Relaxed structures from a DFT study of these cases:
- an O vacancy with added N near the interface of amorphous HfO2 on amorphous In2O3
- an O vacancy near the interface of amorphous HfO2 on amorphous In2O3

They can include metastable forms and reference structures, such as a clean host or a free molecule. Learned potentials proposed many of the starting structures, and made any amorphous part.

A periodic cell (Hf40In52NO157, net moment 1 μB), relaxed in r2SCAN:
250
Lattice="11 0 0 0 11 0 0 0 26.2338" pbc="T T T"
O 10.9 9.491 0.033
O 9.532 7.133 0.236
Hf 7.748 8.137 0.206
Hf 5.607 5.477 0.332
O 5.849 9.473 0.256
O 0.002 4.582 0.43
O 3.917 6.45 0.521
In 9.844 0.248 0.605
O 1.081 0.826 0.583
In 1.819 5.711 0.577
O 7.74 0.896 0.735
O 2.733 3.689 0.998
O 2.803 9.666 1.117
In 5.745 0.348 1.391
In 0.784 2.917 1.438
In 4.341 8.293 1.399
O 3.795 1.276 1.591
O 6.555 7.177 1.639
O 8.704 9.371 1.639
O 9.93 1.982 1.884
In 10.762 8.382 1.948
In 7.948 2.851 2.044
O 5.579 4.617 2.115
O 1.513 7.247 2.098
In 2.146 0.141 2.462
O 6.112 2.024 2.639
In 4.196 3.069 2.707
O 1.028 4.754 2.911
O 8.23 4.673 3.125
O 0.246 10.194 3.19
O 5.69 10.157 3.213
O 1.401 1.952 3.307
In 7.555 9.163 3.317
O 4.301 7.465 3.37
In 6.467 5.963 3.463
In 10.159 5.338 3.595
O 9.888 7.436 3.645
In 2.385 6.437 3.797
In 10.317 1.372 3.907
O 8.281 1.937 4.065
O 3.501 4.508 4.194
O 2.812 10.534 4.435
O 7.091 7.613 4.526
In 6.388 0.923 4.555
O 4.377 2.005 4.642
O 10.426 3.403 4.739
In 1.566 3.604 4.692
In 4.332 9.014 4.829
O 7.976 10.389 4.938
In 0.957 9.682 5.227
O 2.312 8.025 5.288
In 8.308 3.607 5.42
O 6.423 5.027 5.419
O 1.269 5.594 5.572
In 8.937 7.555 5.607
O 9.25 5.526 5.667
O 10.741 0.521 5.751
In 4.824 3.716 5.813
In 3.27 0.857 6.096
O 5.206 10.695 6.134
O 6.727 2.402 6.18
O 1.843 2.504 6.456
O 10.385 8.861 6.459
O 4.668 7.916 6.64
In 9.047 10.534 6.678
In 10.747 5.017 7.039
In 2.657 6.707 6.998
In 6.046 6.33 7.153
O 7.614 7.892 7.201
O 4.202 5.186 7.25
O 4.25 2.329 7.445
O 9.607 3.164 7.408
N 1.96 10.588 7.42
In 0.227 1.724 7.538
In 6.052 1.352 7.822
In 5.798 9.313 7.861
O 1.578 4.969 8.124
O 7.467 10.769 8.092
O 10.201 0.109 8.403
O 10.122 6.484 8.391
In 2.978 3.558 8.533
O 7.296 5.149 8.601
O 1.745 7.623 8.607
In 0.377 9.176 8.579
O 4.743 10.919 8.94
In 8.278 7.166 9.109
O 5.964 7.624 9.115
O 1.513 2.081 9.315
In 8.694 3.505 9.34
In 2.666 0.246 9.51
O 6.634 2.381 9.563
O 9.563 8.867 9.702
In 0.773 5.997 9.76
O 10.503 4.281 9.936
In 8.677 10.811 10.003
O 4.037 4.137 10.195
In 6.025 4.473 10.164
O 1.363 9.923 10.415
O 9.32 1.803 10.618
In 5.605 0.798 10.781
O 6.672 9.983 10.843
In 0.366 2.823 11.1
O 3.62 1.04 11.245
O 7.922 7.297 11.203
In 5.666 7.978 11.162
O 7.834 4.263 11.284
O 3.561 7.407 11.261
O 1.666 4.736 11.525
O 0.45 7.136 11.463
O 5.729 5.871 11.735
In 9.691 8.267 11.824
In 1.987 8.589 11.872
In 3.649 5.4 11.97
O 9.012 10.287 12.074
In 8.276 2.585 12.414
O 6.687 1.222 12.466
O 1.055 1.67 12.777
O 10.219 3.678 12.85
In 7.668 5.849 12.753
In 3.124 2.144 12.933
In 0.228 5.506 12.976
O 4.421 3.692 13.128
O 5.823 8.652 13.184
In 7.117 10.276 13.16
O 0.206 9.024 13.313
O 9.494 6.785 13.431
O 3.126 9.066 13.553
In 10.245 10.83 13.641
O 9.257 1.606 14.019
O 7.194 3.504 14.158
O 3.988 6.094 14.176
O 1.518 4.071 14.273
O 3.681 1.002 14.572
Hf 0.153 2.673 14.565
O 6.708 6.033 14.591
O 8.793 9.388 14.646
Hf 4.53 8.109 14.728
Hf 5.384 4.334 14.807
O 0.798 6.502 14.762
In 2.244 10.451 14.789
O 6.889 0.365 15.127
O 0.512 0.57 15.157
Hf 10.463 8.007 15.159
Hf 2.433 5.537 15.537
Hf 7.937 2.234 15.611
O 9.684 3.643 15.645
O 1.199 8.885 15.733
O 6.218 8.462 15.82
O 3.583 3.873 15.93
O 3.863 9.777 16.078
Hf 4.925 0.641 16.189
O 5.897 2.626 16.253
O 9.218 6.543 16.27
O 3.356 7.223 16.345
Hf 7.144 6.846 16.459
Hf 8.061 10.083 16.487
O 9.14 0.833 16.572
O 0.907 2.479 16.593
O 5.69 5.373 16.717
O 10.021 9.347 16.886
Hf 9.4 4.744 17.281
Hf 0.098 0.812 17.404
O 1.748 5.091 17.385
Hf 2.28 8.566 17.385
O 8.039 3.243 17.474
O 6.25 10.745 17.478
O 3.653 1.188 17.618
Hf 2.572 3.155 17.649
O 7.822 8.384 17.771
O 1.499 10.445 17.9
Hf 6.242 4.001 18.007
O 0.668 7.514 18.124
O 7.652 5.627 18.247
O 4.403 3.453 18.56
O 10.613 4.476 18.787
Hf 9.924 8.639 18.811
O 8.487 10.401 18.807
O 10.078 1.59 19.035
O 1.497 1.708 18.954
Hf 6.574 9.695 19.126
O 3.177 9.075 19.202
Hf 2.925 0.183 19.376
Hf 1.213 5.855 19.368
O 5.836 7.86 19.369
O 2.135 3.921 19.644
O 3.152 6.296 19.576
O 9.07 7.202 19.896
O 4.969 10.744 19.911
Hf 0.242 2.956 20.137
O 6.137 4.482 20.085
Hf 7.152 6.417 20.207
O 10.501 9.918 20.25
Hf 8.95 0.611 20.424
Hf 4.094 3.685 20.529
Hf 4.033 7.697 20.511
O 7.211 1.809 20.59
O 0.518 7.439 20.649
O 3.669 1.72 20.788
O 7.198 10.251 21.055
O 0.29 4.929 21.189
O 1.932 10.771 21.212
O 9.587 2.503 21.341
O 8.434 5.147 21.285
Hf 5.632 0.789 21.539
O 5.49 6.669 21.502
Hf 0.857 9.114 21.731
Hf 7.456 3.501 21.827
Hf 9.909 6.543 21.835
O 1.096 2.486 21.997
O 3.202 4.733 21.988
O 7.813 7.607 21.986
O 2.795 8.082 22.047
O 5.38 2.861 22.151
O 9.336 0.136 22.372
O 10.027 8.535 22.638
O 4.266 10.934 22.731
Hf 2.477 1.073 22.827
Hf 8.063 9.568 22.882
Hf 1.325 4.457 23.027
O 6.468 4.792 23.195
O 0.663 6.472 23.215
Hf 10.24 1.804 23.282
Hf 6.499 6.812 23.369
O 6.796 0.333 23.513
O 8.215 2.786 23.509
Hf 4.45 4.407 23.62
O 6.18 8.844 23.635
O 0.818 0.613 23.824
O 3.006 2.827 23.821
O 1.171 9.05 23.824
O 9.222 6.288 23.882
O 10.76 3.671 24.014
O 4.572 6.446 23.955
Hf 2.642 7.318 24.006
O 2.511 5.235 24.514
Hf 5.047 10.311 24.534
Hf 10.493 7.874 24.683
O 8.61 9.028 24.797
O 3.15 0.432 24.87
O 3.548 8.915 24.914
O 9.365 1.134 25.012
Hf 7.44 1.79 25.1
In 9.42 4.783 25.348
O 6.899 6.568 25.407
O 5.002 3.884 25.509
O 5.499 1.133 25.581
O 1.304 7.383 25.612
Hf 1.806 10.084 25.57
In 3.557 2.245 25.881
O 7.849 3.625 26.198

A periodic cell (Hf40In52NO157, charge +3), relaxed in r2SCAN:
250
Lattice="11 0 0 0 11 0 0 0 26.2338" pbc="T T T"
Hf 5.475 5.565 0.204
Hf 7.735 8.251 0.158
O 5.87 9.575 0.236
O 9.54 7.235 0.254
O 1.103 0.928 0.548
O 10.947 4.661 0.475
In 9.859 0.29 0.639
In 1.778 5.776 0.603
O 3.842 6.578 0.555
O 7.755 0.948 0.75
O 2.713 3.775 0.986
O 2.822 9.759 1.095
In 5.737 0.462 1.349
In 0.775 2.964 1.383
In 4.358 8.407 1.415
O 3.797 1.376 1.572
O 8.7 9.447 1.611
O 6.533 7.462 1.732
In 10.71 8.407 1.826
O 9.941 2.049 1.91
In 7.979 2.932 1.998
O 5.558 4.763 2.024
O 1.473 7.336 2.096
In 2.145 0.228 2.413
O 6.141 2.147 2.6
In 4.208 3.201 2.617
O 1.028 4.871 2.946
O 0.25 10.231 2.974
O 8.208 4.767 3.124
In 7.4 9.189 3.178
O 5.59 10.275 3.191
O 1.4 2.04 3.294
In 6.414 6.058 3.408
O 4.257 7.57 3.41
In 10.129 5.463 3.532
O 9.961 7.584 3.71
In 2.381 6.527 3.758
In 10.352 1.535 3.946
O 8.309 2.029 4.096
O 3.509 4.605 4.179
In 6.411 1.009 4.478
O 4.395 2.114 4.513
O 6.95 7.715 4.528
O 2.69 10.566 4.488
In 1.585 3.689 4.678
O 10.439 3.589 4.796
In 4.334 9.12 4.858
In 0.725 9.541 4.906
O 7.894 10.369 4.862
O 2.253 8.127 5.303
In 8.272 3.717 5.4
O 6.399 5.13 5.397
In 8.763 7.717 5.538
O 10.741 0.375 5.604
O 1.364 5.674 5.636
O 9.146 5.695 5.649
In 4.844 3.782 5.739
In 3.276 1.007 5.873
O 6.682 2.482 6.139
O 5.144 10.833 6.123
O 1.732 2.334 6.315
O 10.304 8.851 6.486
In 9.049 10.647 6.532
O 4.652 8.023 6.705
In 10.7 5.246 6.886
In 2.785 6.793 6.902
In 6.03 6.369 7.139
O 4.202 2.378 7.325
O 9.492 3.279 7.344
O 4.185 5.203 7.262
O 7.551 7.945 7.282
In 5.984 1.329 7.712
In 0.383 2.522 7.898
O 1.378 4.519 8.047
O 7.633 10.925 8.027
In 5.816 9.296 8.131
O 10.889 0.328 8.207
N 0.886 10.584 8.247
O 10.179 6.506 8.511
In 3.179 3.642 8.561
O 7.323 5.114 8.579
O 1.826 7.255 8.641
In 0.191 8.501 8.563
O 4.546 10.978 8.863
In 8.203 7.1 9.133
O 5.862 7.402 9.143
In 8.586 3.358 9.292
O 1.737 2.122 9.5
O 6.527 2.343 9.508
O 9.465 8.918 9.655
In 2.608 0.219 9.759
O 10.535 3.929 9.773
In 0.838 5.669 9.797
In 8.455 10.717 10.118
In 6.062 4.519 10.173
O 4.085 4.162 10.264
O 6.488 9.837 10.307
O 1.332 9.733 10.384
O 9.298 1.621 10.517
In 5.546 0.744 10.733
In 0.376 2.712 11.204
O 7.87 4.16 11.244
O 7.913 7.217 11.201
In 5.627 7.868 11.186
O 3.53 7.295 11.306
O 3.641 0.914 11.438
O 0.401 7.008 11.366
O 1.65 4.622 11.535
O 5.762 5.803 11.812
In 9.683 8.16 11.83
In 1.945 8.447 11.931
In 3.664 5.326 12.064
O 8.897 10.108 12.122
O 6.838 0.94 12.285
In 8.264 2.477 12.403
O 1.033 1.52 12.811
O 10.206 3.595 12.817
In 7.701 5.732 12.78
In 0.212 5.425 13.015
In 3.083 2.125 13.062
O 4.442 3.62 13.144
O 5.79 8.666 13.116
O 0.199 8.933 13.273
O 9.497 6.697 13.429
In 7.148 10.167 13.404
O 3.107 9.015 13.564
In 10.267 10.754 13.607
O 9.268 1.522 14.002
O 7.186 3.385 14.094
O 1.535 3.957 14.24
O 4.009 6.038 14.186
O 3.682 0.951 14.636
Hf 0.138 2.583 14.618
O 6.772 5.919 14.617
O 0.816 6.433 14.749
O 8.843 9.339 14.712
Hf 5.408 4.271 14.839
Hf 4.505 8.072 14.751
In 2.254 10.402 14.833
O 6.913 0.344 15.162
O 0.498 0.487 15.171
Hf 10.486 7.953 15.216
Hf 7.958 2.206 15.628
O 9.681 3.613 15.621
Hf 2.447 5.475 15.555
O 6.242 8.412 15.733
O 1.219 8.814 15.742
O 3.59 3.816 15.921
O 3.885 9.719 16.099
Hf 4.935 0.608 16.242
O 5.921 2.598 16.251
O 9.248 6.519 16.281
O 3.367 7.17 16.334
Hf 7.161 6.815 16.464
O 9.165 0.824 16.587
O 0.911 2.418 16.591
Hf 8.111 10.067 16.566
O 5.697 5.346 16.728
O 10.067 9.335 16.947
Hf 9.413 4.715 17.293
Hf 0.117 0.749 17.442
O 1.757 5.038 17.383
Hf 2.315 8.518 17.421
O 8.053 3.219 17.473
O 6.271 10.699 17.491
O 3.671 1.164 17.643
Hf 2.581 3.1 17.672
O 7.803 8.351 17.762
O 1.557 10.399 17.89
Hf 6.262 3.987 18.032
O 0.697 7.465 18.114
O 7.677 5.602 18.248
O 4.414 3.439 18.553
O 10.626 4.449 18.788
O 8.5 10.36 18.818
Hf 9.991 8.601 18.868
O 10.087 1.57 19.035
O 1.503 1.663 18.956
O 3.189 9.025 19.243
Hf 6.58 9.66 19.154
Hf 2.943 0.141 19.406
Hf 1.229 5.82 19.379
O 5.838 7.828 19.411
O 2.141 3.882 19.645
O 3.174 6.249 19.574
O 9.075 7.179 19.899
O 4.984 10.737 19.899
Hf 0.249 2.932 20.145
O 6.14 4.487 20.087
Hf 7.16 6.404 20.227
O 10.544 9.924 20.25
Hf 8.949 0.613 20.425
Hf 4.1 3.682 20.524
O 7.22 1.814 20.575
O 0.514 7.442 20.621
Hf 4.047 7.632 20.552
O 3.678 1.712 20.79
O 7.205 10.256 21.053
O 0.309 4.928 21.184
O 1.956 10.752 21.222
O 9.594 2.501 21.338
O 8.439 5.145 21.311
Hf 5.641 0.792 21.528
O 5.509 6.638 21.578
Hf 0.883 9.1 21.736
Hf 7.476 3.488 21.835
Hf 9.914 6.543 21.84
O 1.099 2.477 22.002
O 3.222 4.756 21.979
O 7.822 7.622 21.969
O 5.39 2.871 22.142
O 2.803 8.025 22.077
O 9.354 0.139 22.364
O 10.04 8.541 22.625
O 4.282 10.92 22.709
Hf 2.505 1.08 22.815
Hf 8.071 9.578 22.87
Hf 1.338 4.468 23.03
O 6.511 4.764 23.246
O 0.611 6.461 23.239
Hf 10.265 1.792 23.287
Hf 6.603 6.782 23.41
O 6.806 0.331 23.49
O 8.257 2.778 23.503
Hf 4.474 4.412 23.592
O 6.228 8.816 23.695
O 0.853 0.598 23.831
O 3.001 2.856 23.802
O 1.198 9.042 23.814
O 9.133 6.328 23.885
O 10.786 3.67 24.031
O 4.669 6.411 24.117
Hf 2.68 7.331 24.051
O 2.526 5.263 24.498
Hf 5.078 10.336 24.519
Hf 10.501 7.914 24.669
O 3.186 0.465 24.841
O 8.65 9.091 24.782
O 3.566 8.946 24.916
O 9.394 1.133 25.019
Hf 7.471 1.8 25.092
In 9.418 4.785 25.302
O 5.514 1.186 25.544
O 4.962 3.899 25.508
O 6.936 6.596 25.497
Hf 1.815 10.139 25.522
O 1.295 7.407 25.608
In 3.523 2.283 25.853
O 7.887 3.619 26.162
O 10.92 9.568 26.204

A periodic cell (Hf40In52NO157, charge +3), relaxed in r2SCAN:
250
Lattice="11 0 0 0 11 0 0 0 26.2338" pbc="T T T"
O 7.786 3.708 0.058
O 9.609 7.079 0.238
Hf 7.771 8.06 0.236
O 5.921 9.408 0.319
O 0.024 4.384 0.393
Hf 5.771 5.342 0.449
In 1.829 5.483 0.382
In 9.8 0.152 0.533
O 1.109 0.754 0.559
O 3.967 6.252 0.606
O 7.745 0.88 0.697
In 4.211 8.279 0.931
O 2.696 3.552 1.082
O 2.518 9.447 1.136
In 5.835 0.306 1.424
In 0.723 2.712 1.499
O 3.845 1.127 1.6
O 6.919 6.846 1.619
O 8.832 9.344 1.578
In 10.952 8.236 1.658
O 9.931 1.7 1.959
In 8.078 2.808 2.055
O 1.242 6.639 2.231
O 5.54 4.676 2.316
O 6.128 2.117 2.517
In 2.267 10.994 2.526
In 4.174 3.047 2.657
O 4.467 7.729 3.02
O 0.467 4.045 3.109
O 0.415 9.914 3.08
O 8.433 4.574 3.323
O 1.366 1.635 3.441
In 2.931 6.388 3.429
In 8 9.376 3.417
O 6.117 10.335 3.392
In 6.751 5.978 3.504
In 10.397 5.584 3.702
O 10.068 7.613 3.834
In 10.328 0.917 3.939
O 8.298 1.776 4.002
O 3.264 4.471 4.133
O 3.264 10.498 4.378
In 6.319 1.214 4.481
O 7.221 7.823 4.47
O 4.362 2.164 4.608
In 4.746 9.033 4.645
In 1.429 3.375 4.804
In 0.731 8.769 4.813
O 9.095 10.375 4.857
O 2.446 7.605 5.067
In 8.602 3.427 5.327
O 10.506 2.456 5.438
O 6.027 5.567 5.404
O 0.785 5.365 5.586
In 4.783 3.949 5.722
O 9.114 5.444 5.734
In 8.845 7.466 5.762
O 0.777 0.188 5.851
O 6.745 2.829 5.981
N 1.763 10.435 6.013
In 3.525 0.894 6.15
O 5.569 0.134 6.253
O 10.512 8.608 6.527
O 2.009 2.451 6.628
O 4.862 8.396 6.59
In 2.25 6.469 6.829
In 8.982 10.216 6.908
O 3.963 5.321 7.203
In 5.693 6.565 7.235
In 10.468 5.053 7.308
O 7.78 8.429 7.288
O 4.428 2.585 7.368
In 0.139 1.865 7.487
O 9.428 3.204 7.62
In 6.271 1.721 7.672
O 1.408 4.869 8.146
In 5.746 9.651 8.098
O 10.447 0.017 8.165
O 7.561 0.135 8.154
In 2.942 3.529 8.464
O 10.047 6.677 8.535
O 1.734 7.558 8.513
O 7.184 5.319 8.595
In 0.193 8.905 8.647
O 4.306 0.173 8.832
O 5.871 7.699 9.034
In 8.114 7.284 9.135
O 1.403 2.105 9.344
In 8.58 3.603 9.495
O 6.543 2.516 9.585
O 9.396 9.034 9.728
In 0.87 5.977 9.839
In 2.478 0.377 9.878
O 10.414 4.401 10.01
O 3.915 4.227 10.144
In 5.903 4.589 10.126
In 8.501 10.933 10.101
O 1.266 9.835 10.342
O 6.368 10.043 10.322
In 5.44 0.93 10.697
O 9.266 1.852 10.655
In 0.259 2.873 11.134
In 5.51 8.066 11.115
O 3.428 7.438 11.22
O 7.771 7.436 11.209
O 7.695 4.317 11.343
O 0.342 7.185 11.428
O 3.543 1.161 11.461
O 1.599 4.779 11.572
O 5.627 5.979 11.684
In 9.586 8.314 11.827
In 1.882 8.592 11.937
In 3.59 5.44 12.002
O 8.827 10.288 12.104
O 6.714 1.109 12.292
In 8.16 2.625 12.476
In 7.542 5.961 12.73
O 0.902 1.618 12.76
O 10.138 3.704 12.878
In 0.097 5.542 12.961
In 2.949 2.32 13.133
O 4.412 3.743 13.114
O 5.733 8.76 13.107
O 0.128 9.069 13.272
In 7.057 10.314 13.339
O 9.396 6.838 13.406
O 3.064 9.12 13.553
In 10.224 10.904 13.556
O 9.177 1.619 14.039
O 3.899 6.141 14.143
O 7.109 3.459 14.188
O 1.542 3.96 14.222
O 3.6 1.065 14.65
Hf 0.061 2.678 14.603
O 6.628 6.038 14.573
O 0.71 6.456 14.744
Hf 4.463 8.144 14.723
O 8.761 9.431 14.665
Hf 5.343 4.341 14.829
In 2.192 10.491 14.825
O 6.835 0.413 15.159
O 0.438 0.584 15.163
Hf 10.398 8.037 15.163
Hf 2.38 5.543 15.521
Hf 7.895 2.259 15.675
O 9.622 3.676 15.66
O 6.19 8.489 15.747
O 1.156 8.867 15.698
O 3.543 3.895 15.919
O 3.825 9.786 16.077
Hf 4.878 0.664 16.229
O 5.859 2.643 16.307
O 9.162 6.569 16.255
O 3.311 7.227 16.319
Hf 7.094 6.874 16.451
Hf 8.041 10.104 16.518
O 9.101 0.855 16.603
O 0.853 2.499 16.602
O 5.655 5.397 16.718
O 9.991 9.345 16.894
Hf 9.354 4.782 17.307
Hf 0.062 0.824 17.418
O 1.715 5.102 17.376
Hf 2.235 8.569 17.374
O 8.011 3.27 17.518
O 6.221 10.747 17.489
O 3.622 1.213 17.651
Hf 2.533 3.164 17.661
O 7.764 8.397 17.755
O 1.484 10.457 17.857
Hf 6.202 4.028 18.022
O 0.638 7.515 18.118
O 7.613 5.659 18.248
O 4.358 3.493 18.562
O 10.582 4.487 18.796
Hf 9.907 8.639 18.822
O 8.469 10.388 18.82
O 10.038 1.594 19.048
O 1.456 1.704 18.956
Hf 6.548 9.69 19.134
O 3.123 9.065 19.195
Hf 2.889 0.177 19.372
Hf 1.194 5.851 19.361
O 5.805 7.858 19.361
O 3.137 6.266 19.59
O 2.096 3.917 19.65
O 9.042 7.211 19.901
O 4.933 10.741 19.894
Hf 0.202 2.956 20.136
O 6.11 4.482 20.1
Hf 7.124 6.418 20.214
O 10.505 9.918 20.244
Hf 8.923 0.607 20.437
Hf 4.071 3.705 20.536
Hf 4.009 7.692 20.494
O 7.196 1.815 20.603
O 0.501 7.425 20.643
O 3.657 1.725 20.785
O 7.167 10.255 21.066
O 0.263 4.92 21.2
O 1.926 10.766 21.215
O 8.413 5.138 21.274
O 9.567 2.492 21.364
Hf 5.602 0.805 21.493
O 5.464 6.673 21.491
Hf 0.852 9.101 21.714
Hf 7.435 3.506 21.846
Hf 9.886 6.525 21.823
O 1.088 2.47 21.992
O 3.19 4.718 22.021
O 7.8 7.586 22.006
O 2.789 8.083 22.048
O 5.361 2.86 22.165
O 9.326 0.117 22.381
O 10.03 8.518 22.628
O 4.276 10.925 22.717
Hf 2.475 1.071 22.809
Hf 8.06 9.541 22.884
Hf 1.313 4.431 22.997
O 6.44 4.798 23.214
O 0.685 6.467 23.218
Hf 10.236 1.789 23.278
Hf 6.43 6.824 23.364
O 6.811 0.339 23.558
O 8.209 2.834 23.551
O 6.153 8.86 23.606
Hf 4.443 4.38 23.66
O 0.824 0.588 23.828
O 3.004 2.798 23.849
O 1.203 9.014 23.821
O 9.248 6.241 23.889
O 4.502 6.444 23.908
O 10.763 3.651 23.99
Hf 2.618 7.301 23.985
O 2.49 5.198 24.532
Hf 5.071 10.343 24.487
Hf 10.498 7.827 24.637
O 3.175 0.389 24.842
O 8.594 8.935 24.778
O 9.353 1.164 25.012
O 3.583 8.86 25.028
Hf 7.411 1.785 25.088
In 9.439 4.72 25.34
O 6.792 6.608 25.394
Hf 1.756 10.13 25.523
O 5.497 1.087 25.606
O 5.007 3.828 25.555
O 1.3 7.323 25.676
In 3.564 2.174 25.899
O 10.866 9.461 26.119

A periodic cell (Hf40In52NO157, charge +4, net moment 1 μB), relaxed in r2SCAN:
250
Lattice="11 0 0 0 11 0 0 0 26.2338" pbc="T T T"
Hf 5.518 5.533 0.245
Hf 7.724 8.22 0.152
O 5.868 9.562 0.242
O 9.533 7.221 0.291
O 1.09 0.86 0.538
O 10.952 4.62 0.475
In 1.832 5.669 0.463
In 9.814 0.246 0.623
O 3.862 6.523 0.587
O 7.737 0.937 0.736
O 2.695 3.715 0.985
In 0.748 2.864 1.248
O 2.747 9.636 1.152
In 5.745 0.443 1.353
In 4.392 8.383 1.383
O 3.79 1.323 1.569
O 8.673 9.443 1.615
O 6.512 7.406 1.704
In 10.668 8.412 1.82
O 9.912 2.019 1.872
In 7.957 2.945 2.003
O 5.563 4.721 2.062
O 1.452 7.219 2.074
In 2.141 0.211 2.418
O 6.132 2.122 2.604
In 4.191 3.164 2.619
O 1.043 5.15 2.932
O 0.292 10.171 2.936
O 8.2 4.801 3.106
O 1.394 2.122 3.22
In 7.411 9.219 3.208
O 5.589 10.271 3.204
In 6.414 6.064 3.419
O 4.29 7.598 3.414
In 10.086 5.534 3.549
In 2.48 6.556 3.82
O 10.021 7.656 3.76
In 10.346 1.604 3.903
O 8.3 2.084 4.103
O 3.499 4.61 4.169
In 6.399 1.03 4.495
O 4.37 2.128 4.521
O 7.013 7.711 4.516
O 2.673 10.594 4.487
In 1.581 3.735 4.657
O 10.457 3.661 4.67
In 4.338 9.167 4.866
In 0.717 9.547 4.911
O 7.873 10.396 4.891
O 2.276 8.145 5.298
In 8.268 3.755 5.418
O 6.401 5.141 5.403
O 10.705 0.372 5.478
In 8.787 7.768 5.593
In 4.84 3.789 5.748
O 1.389 5.69 5.66
O 9.169 5.733 5.657
In 3.229 1.028 5.891
O 6.672 2.501 6.15
O 5.124 10.865 6.121
O 1.68 2.373 6.276
In 9.072 10.719 6.529
O 10.333 8.903 6.565
O 4.669 8.039 6.702
In 10.725 5.321 6.917
In 2.81 6.819 6.927
In 6.042 6.374 7.156
O 4.177 2.383 7.321
O 9.509 3.329 7.297
O 4.2 5.213 7.269
O 7.547 7.961 7.306
In 5.966 1.329 7.711
N 1.057 10.731 7.834
In 0.391 2.585 7.913
O 7.667 10.976 8.029
O 10.991 0.339 8.128
O 1.416 4.556 8.066
In 5.806 9.294 8.163
O 10.2 6.542 8.548
In 3.197 3.646 8.588
O 7.34 5.125 8.576
O 1.827 7.29 8.635
In 0.241 8.587 8.659
O 4.517 10.982 8.866
In 8.22 7.118 9.149
O 5.853 7.39 9.157
In 8.582 3.36 9.274
O 1.743 2.086 9.481
O 6.517 2.355 9.497
O 10.558 3.896 9.718
O 9.473 8.951 9.666
In 2.586 0.185 9.802
In 0.849 5.684 9.81
In 8.447 10.741 10.131
In 6.076 4.539 10.178
O 4.104 4.148 10.286
O 1.351 9.656 10.338
O 6.479 9.847 10.283
O 9.294 1.64 10.515
In 5.53 0.759 10.73
In 0.365 2.706 11.201
O 7.889 4.173 11.231
O 7.91 7.229 11.208
In 5.618 7.859 11.2
O 3.523 7.275 11.309
O 0.391 7.005 11.377
O 3.628 0.896 11.457
O 1.645 4.613 11.525
O 5.768 5.8 11.829
In 9.676 8.166 11.851
In 1.944 8.434 11.945
In 3.666 5.316 12.078
O 8.889 10.116 12.129
O 6.842 0.941 12.264
In 8.259 2.487 12.399
O 1.026 1.514 12.804
O 10.204 3.597 12.806
In 7.704 5.73 12.792
In 0.212 5.422 13.02
In 3.07 2.128 13.076
O 5.786 8.671 13.119
O 4.439 3.614 13.152
O 0.193 8.935 13.279
O 9.495 6.696 13.439
In 7.139 10.175 13.405
O 3.107 9.007 13.57
In 10.255 10.753 13.622
O 9.263 1.528 13.999
O 7.185 3.394 14.088
O 1.537 3.951 14.235
O 4.01 6.034 14.195
O 3.674 0.949 14.641
Hf 0.134 2.582 14.619
O 6.771 5.924 14.627
O 8.836 9.336 14.714
Hf 5.405 4.274 14.844
O 0.815 6.43 14.752
Hf 4.506 8.072 14.762
In 2.251 10.397 14.834
O 6.907 0.348 15.16
O 0.497 0.49 15.172
Hf 10.481 7.949 15.218
Hf 7.956 2.21 15.625
O 9.68 3.618 15.616
Hf 2.446 5.475 15.561
O 6.245 8.416 15.745
O 1.213 8.811 15.743
O 3.585 3.815 15.926
O 3.883 9.717 16.101
Hf 4.93 0.608 16.243
O 5.92 2.601 16.251
O 9.249 6.519 16.29
O 3.363 7.169 16.34
Hf 7.16 6.814 16.471
O 9.158 0.825 16.583
O 0.904 2.42 16.593
Hf 8.105 10.068 16.565
O 5.694 5.346 16.735
O 10.066 9.347 16.947
Hf 9.415 4.711 17.294
Hf 0.11 0.745 17.439
O 1.752 5.038 17.389
Hf 2.305 8.517 17.42
O 8.053 3.219 17.471
O 6.266 10.696 17.491
O 3.67 1.166 17.647
Hf 2.577 3.098 17.673
O 7.816 8.35 17.772
O 1.556 10.401 17.887
Hf 6.259 3.982 18.033
O 0.688 7.466 18.124
O 7.677 5.598 18.253
O 4.409 3.442 18.559
O 10.623 4.444 18.797
O 8.492 10.364 18.822
Hf 9.971 8.598 18.857
O 10.082 1.561 19.04
O 1.499 1.66 18.958
O 3.185 9.021 19.24
Hf 6.576 9.658 19.155
Hf 2.939 0.14 19.4
Hf 1.225 5.815 19.381
O 5.841 7.822 19.407
O 3.173 6.233 19.588
O 2.136 3.877 19.655
O 9.081 7.168 19.909
O 4.978 10.732 19.901
Hf 0.244 2.923 20.144
O 6.144 4.476 20.093
Hf 7.165 6.395 20.222
O 10.535 9.909 20.252
Hf 8.945 0.605 20.428
Hf 4.093 3.687 20.526
Hf 4.046 7.632 20.539
O 7.218 1.807 20.586
O 0.523 7.426 20.639
O 3.681 1.712 20.79
O 7.197 10.248 21.061
O 0.301 4.914 21.198
O 1.953 10.748 21.222
O 9.592 2.49 21.346
O 8.437 5.139 21.321
Hf 5.632 0.792 21.521
O 5.506 6.627 21.565
Hf 0.876 9.095 21.731
Hf 7.474 3.484 21.839
Hf 9.919 6.532 21.841
O 1.099 2.467 22.008
O 3.216 4.748 22.005
O 7.822 7.61 21.982
O 2.811 8.035 22.072
O 5.388 2.869 22.152
O 9.35 0.125 22.369
O 10.043 8.527 22.636
O 4.281 10.919 22.717
Hf 2.495 1.063 22.817
Hf 8.071 9.564 22.871
Hf 1.337 4.449 23.025
O 0.639 6.451 23.245
Hf 10.266 1.776 23.283
O 6.507 4.759 23.258
Hf 6.565 6.782 23.393
O 6.81 0.326 23.508
O 8.265 2.794 23.518
Hf 4.481 4.391 23.601
O 6.219 8.812 23.695
O 0.846 0.578 23.827
O 3.01 2.831 23.814
O 1.199 9.023 23.817
O 9.176 6.306 23.906
Hf 2.677 7.321 24.026
O 10.805 3.642 24.052
O 4.636 6.405 24.081
O 2.51 5.24 24.534
Hf 5.071 10.325 24.514
Hf 10.501 7.888 24.671
O 8.644 9.062 24.787
O 3.173 0.423 24.863
O 3.569 8.915 24.936
O 9.388 1.131 25.022
Hf 7.461 1.784 25.079
In 9.408 4.739 25.289
O 5.502 1.175 25.546
O 4.96 3.893 25.527
O 6.926 6.584 25.475
Hf 1.81 10.087 25.531
O 1.306 7.402 25.63
In 3.553 2.248 25.844
O 7.856 3.625 26.175
O 10.899 9.537 26.197
